Relaxed surfaces of Rh3BSb (P63/m)

Miller indices refer to the conventional cell with roughly a = 5.5 Å, c = 10.5 Å. A slab's termination, or an adsorbate's site, needn't be the most stable one. Unless it was free, the lattice is the bulk crystal's, which may come from another functional.

A (0001) slab (4 B, 12 Rh and 4 Sb atoms), relaxed in r2SCAN:
20
Lattice="5.5408 0 0 -2.7704 4.7985 0 0 0 23.2056" pbc="T T F"
Sb 2.77 1.6 6.98
Rh 0.211 1.607 7.555
Rh -1.484 3.813 7.555
Rh 1.274 4.177 7.555
B 0 0 8.852
B 0 3.199 8.889
Rh 0.181 1.585 10.34
Rh -1.489 3.85 10.34
Rh 1.308 4.163 10.34
Sb 2.77 1.6 10.643
Sb 0 3.199 12.562
Rh 1.463 0.636 12.866
Rh 4.259 0.949 12.866
Rh 2.589 3.214 12.866
B 2.77 1.6 14.316
B 0 0 14.354
Rh 1.497 0.621 15.651
Rh 4.255 0.986 15.651
Rh 2.56 3.192 15.651
Sb 0 3.199 16.226

A (10-10) slab (12 B, 36 Rh and 12 Sb atoms), relaxed in r2SCAN:
60
Lattice="5.5408 0 0 0 10.7878 0 0 0 27.136" pbc="T T F"
Sb 0.035 0.939 7.179
Rh 2.901 1.143 7.244
Rh 2.901 4.25 7.244
Sb 0.035 4.455 7.179
B 0.059 8.091 7.65
Rh 1.452 6.636 7.941
Rh 1.452 9.546 7.941
Rh 4.215 6.666 8.151
Rh 4.215 9.516 8.151
B 2.817 2.697 8.543
B 2.775 8.091 8.699
Rh 1.338 1.29 9.438
Rh 1.338 4.104 9.438
Rh 4.077 1.282 9.683
Rh 4.077 4.112 9.683
B 5.54 2.697 10.339
Sb 0.015 6.316 10.366
Rh 2.602 6.692 10.384
Rh 2.602 9.49 10.384
Sb 0.015 9.866 10.366
Sb 2.764 0.955 11.942
Sb 2.764 4.439 11.942
Rh 0.162 1.291 11.975
Rh 0.162 4.103 11.975
B 2.791 8.091 11.994
Rh 4.272 6.671 12.624
Rh 4.272 9.511 12.624
Rh 1.487 6.676 12.957
Rh 1.487 9.506 12.957
B 5.53 2.697 13.575
B 0.01 8.091 13.561
Rh 4.054 1.282 14.179
Rh 4.054 4.112 14.179
Rh 1.268 1.277 14.512
Rh 1.268 4.117 14.512
B 2.75 2.697 15.142
Sb 2.777 6.349 15.194
Rh 5.379 6.685 15.161
Rh 5.379 9.497 15.161
Sb 2.777 9.833 15.194
Sb 5.526 0.922 16.77
Rh 2.939 1.298 16.752
Rh 2.939 4.096 16.752
Sb 5.526 4.472 16.77
B 0.001 8.091 16.797
Rh 1.464 6.676 17.453
Rh 1.464 9.506 17.453
Rh 4.203 6.684 17.698
Rh 4.203 9.498 17.698
B 2.765 2.697 18.437
B 2.724 8.091 18.593
Rh 1.325 1.272 18.985
Rh 1.325 4.122 18.985
Rh 4.089 1.242 19.195
Rh 4.089 4.152 19.195
B 5.482 2.697 19.486
Rh 2.64 6.537 19.892
Rh 2.64 9.644 19.892
Sb 5.506 6.332 19.957
Sb 5.506 9.849 19.957

A (10-11) slab (12 B, 36 Rh and 12 Sb atoms), relaxed in r2SCAN:
60
Lattice="5.5408 0 0 2.7704 11.8069 0 0 0 27.0532" pbc="T T F"
Rh 2.899 2.51 7.384
Sb 5.58 2.756 7.359
Sb 2.734 8.463 7.901
Rh 5.421 8.125 8.016
B 2.804 0.602 8.067
Rh 4.165 10.829 8.231
Rh 6.837 10.722 8.41
Rh 1.465 4.539 8.792
B 5.598 6.098 8.869
Rh 4.218 4.502 8.983
Rh 1.315 1.572 9.322
Rh 4.077 1.442 9.564
B 2.788 11.691 9.554
Rh 7.101 7.145 9.918
B 2.778 5.478 10.2
Rh 4.265 6.982 10.238
Sb 5.507 9.456 10.223
Rh 2.928 9.702 10.413
Sb 5.518 3.316 10.935
Rh 2.591 3.54 11.093
Rh 0.16 0.502 11.611
Sb 2.755 0.828 11.736
Rh 2.606 6.095 12.265
Sb 5.558 6.349 12.409
Rh 6.823 8.797 12.402
B 2.771 10.353 12.427
Rh 4.045 8.669 12.703
Rh 4.272 2.624 13.148
B 2.782 4.171 13.162
Rh 1.483 2.501 13.457
Rh 6.828 11.361 13.596
B 5.53 9.692 13.891
Rh 4.04 11.239 13.905
Rh 4.266 5.194 14.35
B 5.541 3.51 14.626
Sb 2.754 7.514 14.644
Rh 1.488 5.066 14.651
Rh 5.705 7.768 14.788
Sb 2.786 1.228 15.317
Rh 5.381 1.554 15.442
Rh 5.72 10.323 15.96
Sb 2.793 10.547 16.118
Rh 5.384 4.161 16.64
Sb 2.804 4.407 16.83
Rh 4.046 6.881 16.815
B 5.533 8.384 16.853
Rh 6.751 6.718 17.135
Rh 1.464 0.614 17.489
B 5.523 2.172 17.499
Rh 4.226 0.484 17.731
Rh 4.093 9.361 18.07
B 2.713 7.765 18.184
Rh 6.846 9.323 18.261
Rh 1.475 3.14 18.643
Rh 4.147 3.034 18.822
B 2.737 1.454 18.986
Rh 2.891 5.737 19.037
Sb 5.577 5.4 19.152
Sb 2.731 11.107 19.694
Rh 5.412 11.353 19.67

A (10-12) slab (12 B, 36 Rh and 12 Sb atoms), relaxed in r2SCAN:
60
Lattice="5.5408 0 0 0 14.4388 0 0 0 24.8103" pbc="T T F"
Rh 1.42 2.547 7.362
Rh 4.196 2.407 7.519
Sb 2.719 6.39 7.539
Rh 5.406 6.054 7.558
B 0.023 3.929 7.871
Sb 0.02 0.394 8.403
Rh 4.15 8.516 8.544
Sb 2.865 12.413 8.608
Rh 1.293 8.394 8.68
Rh 0.183 12.149 8.692
B 0.003 10.059 8.832
B 2.746 2.898 8.869
Rh 2.56 0.744 9.055
Rh 1.535 4.646 9.197
Rh 4.231 4.394 9.428
Sb 5.486 6.709 10.091
B 2.783 9.016 10.06
Rh 4.065 10.703 10.259
Rh 2.912 6.897 10.386
Rh 1.278 10.47 10.494
Rh 4.327 13.726 10.554
Rh 1.497 13.449 10.884
Rh 2.607 2.871 11.001
B 2.795 0.719 11.121
Sb 0.037 3.091 11.194
Rh 1.264 5.483 12
Rh 2.974 9.01 12.242
Rh 4.024 5.236 12.256
B 0.009 14.077 12.282
Sb 0.02 9.22 12.415
Sb 2.751 11.771 12.395
B 2.762 6.913 12.528
Rh 4.287 1.315 12.554
Rh 5.338 11.98 12.568
Rh 1.506 1.069 12.81
Sb 2.733 3.461 13.616
B 5.517 5.833 13.689
Rh 0.163 3.68 13.809
Rh 1.273 7.542 13.926
Rh 3.984 7.264 14.256
Rh 1.493 10.52 14.316
Rh 5.399 14.094 14.425
Rh 4.246 10.288 14.552
Sb 2.825 14.281 14.719
B 5.528 11.975 14.751
Rh 4.08 2.158 15.382
Rh 1.235 1.905 15.614
Rh 0.21 5.808 15.756
B 0.024 3.653 15.941
B 2.767 10.932 15.978
Rh 2.587 8.841 16.118
Rh 1.478 12.597 16.13
Sb 5.447 8.577 16.202
Rh 4.161 12.475 16.266
Sb 2.751 6.158 16.407
B 2.747 2.622 16.939
Sb 0.051 0.162 17.271
Rh 2.905 0.497 17.252
Rh 4.115 4.145 17.292
Rh 1.351 4.005 17.448
